Relaxed point defects in Ba4TiIrO8 (Cmmm)

Each is one defect in a periodic cell, named by the atoms that it adds and removes. Nearby atoms may have rearranged, and its site needn't be the most stable one. Unless it was free, the lattice is the bulk crystal's, which may come from another functional.

One O vacancy (Ba24Ir6O47Ti6), relaxed in r2SCAN:
83
Lattice="-8.5707 6.6463 0 -17.1413 13.2927 11.3285 8.5707 6.6463 -5.6643" pbc="T T T"
O -1.352 13.394 -4.311
O 4.301 6.656 -4.244
O -2.814 11.285 -2.853
Ba 2.862 4.734 -2.822
Ba 2.849 8.568 -2.83
O -0.004 8.675 -2.839
Ba 0.04 11.365 -2.774
Ir -2.833 13.317 -2.846
O -2.839 15.337 -2.834
O -4.254 6.652 -1.381
O -1.455 6.661 -1.387
O 1.417 6.656 -1.413
O -4.304 13.281 -1.391
O -1.414 13.309 -1.424
O -2.836 4.628 0
Ba -5.644 4.734 0
Ba -0.02 4.866 0
Ti -2.877 6.655 0
Ba -5.589 8.561 0
Ba -0.022 8.564 0
O -2.88 8.668 0
O -5.791 11.319 0
O -0.044 11.313 0
Ba -2.843 11.395 0
Ti -5.665 13.3 -0.001
Ba -2.856 15.208 0
O -5.747 15.258 0
O -7.219 6.736 1.348
O -4.255 6.652 1.381
O -10.026 13.307 1.388
O -7.155 13.302 1.414
O -4.304 13.281 1.392
O -9.985 19.955 1.424
O -5.744 4.549 2.817
Ir -5.736 6.668 2.817
O -5.73 8.773 2.825
O -8.572 11.256 2.81
Ba -11.468 11.389 2.819
Ba -5.708 11.381 2.822
Ir -8.578 13.293 2.834
Ba -11.457 15.208 2.833
Ba -5.721 15.214 2.83
O -8.575 15.321 2.839
Ba -8.531 18.011 2.775
Ir -11.404 19.963 2.846
O -11.409 21.983 2.834
O -11.385 17.931 2.853
Ba -8.533 8.567 2.954
O -10.007 13.284 4.235
O -12.841 19.948 4.244
O -7.187 6.657 4.287
O -12.842 13.286 4.276
O -7.106 13.286 4.286
O -9.923 20.041 4.311
O -8.611 8.656 5.664
O -11.393 11.313 5.664
Ba -14.275 11.372 5.664
Ba -8.605 11.395 5.665
Ti -17.086 13.28 5.665
Ti -11.508 13.285 5.664
Ba -14.269 15.215 5.664
Ba -8.601 15.158 5.665
O -11.394 15.268 5.664
O -14.216 17.968 5.664
Ba -11.488 18.026 5.664
Ti -14.343 19.927 5.664
Ba -11.547 21.844 5.664
O -14.218 21.914 5.664
O -17.136 24.525 5.665
Ti -17.127 26.323 5.664
O -15.757 13.303 7.042
O -15.677 19.932 7.043
O -12.842 13.286 7.052
O -18.578 19.931 7.094
Ba -17.103 15.213 8.375
O -14.315 11.195 8.511
Ir -14.307 13.314 8.512
O -14.3 15.419 8.504
O -17.142 17.902 8.519
Ba -20.038 18.035 8.509
Ir -17.148 19.94 8.495
Ba -20.027 21.854 8.495
O -15.79 13.382 9.981

One interstitial H atom (Ba16HIr4O32Ti4, net moment 1 μB), relaxed in r2SCAN with the lattice free:
57
Lattice="11.3865 0.0182 0.0383 8.5317 6.7102 -5.6623 8.5698 6.702 5.7099" pbc="T T T"
O 9.935 6.695 -4.263
O 12.789 6.703 -4.245
O 15.636 6.749 -4.206
O 18.517 6.731 -4.22
Ba 14.173 8.646 -2.937
O 11.381 4.665 -2.807
O 17.045 4.71 -2.762
Ba 8.516 4.793 -2.842
Ba 14.237 4.784 -2.848
Ir 11.386 6.687 -2.8
Ir 17.053 6.758 -2.766
Ba 19.928 8.631 -2.797
O 11.391 8.721 -2.798
O 17.053 8.773 -2.772
O 9.969 6.686 -1.378
O 18.49 6.73 -1.357
O 12.847 6.681 -1.324
O 15.579 6.852 -1.294
H 14.833 8.476 -0.545
Ba 2.812 1.883 -0.042
Ba 8.558 1.928 0.022
O 5.695 1.983 0.022
O 11.386 2.021 0.037
O 14.261 4.633 0.03
O 8.52 4.72 -0.003
Ba 17.127 4.806 0.035
Ba 19.919 11.483 0.028
Ti 17.113 13.407 0.047
Ba 11.34 4.731 0.069
Ti 14.201 6.459 0.079
Ti 8.596 6.684 0.061
Ba 11.396 8.599 0.063
Ba 17.225 8.648 0.111
O 19.931 8.681 0.058
O 14.224 8.93 0.052
O 17.101 11.396 0.054
O 22.818 11.448 0.08
Ba 25.662 11.608 0.083
O 9.943 6.679 1.416
O 12.865 6.661 1.418
O 15.607 6.689 1.433
O 18.531 6.706 1.49
O 11.406 4.572 2.881
Ba 14.214 4.738 2.942
O 17.075 4.681 2.876
Ba 8.574 4.766 2.912
Ir 11.408 6.685 2.87
Ir 17.086 6.707 2.886
Ba 14.22 8.623 2.884
Ba 19.993 8.634 2.937
O 17.093 8.74 2.894
O 11.418 8.81 2.852
O 9.953 6.691 4.326
O 12.868 6.691 4.329
O 15.656 6.719 4.299
O 18.555 6.727 4.339
Ti 14.223 6.699 5.682
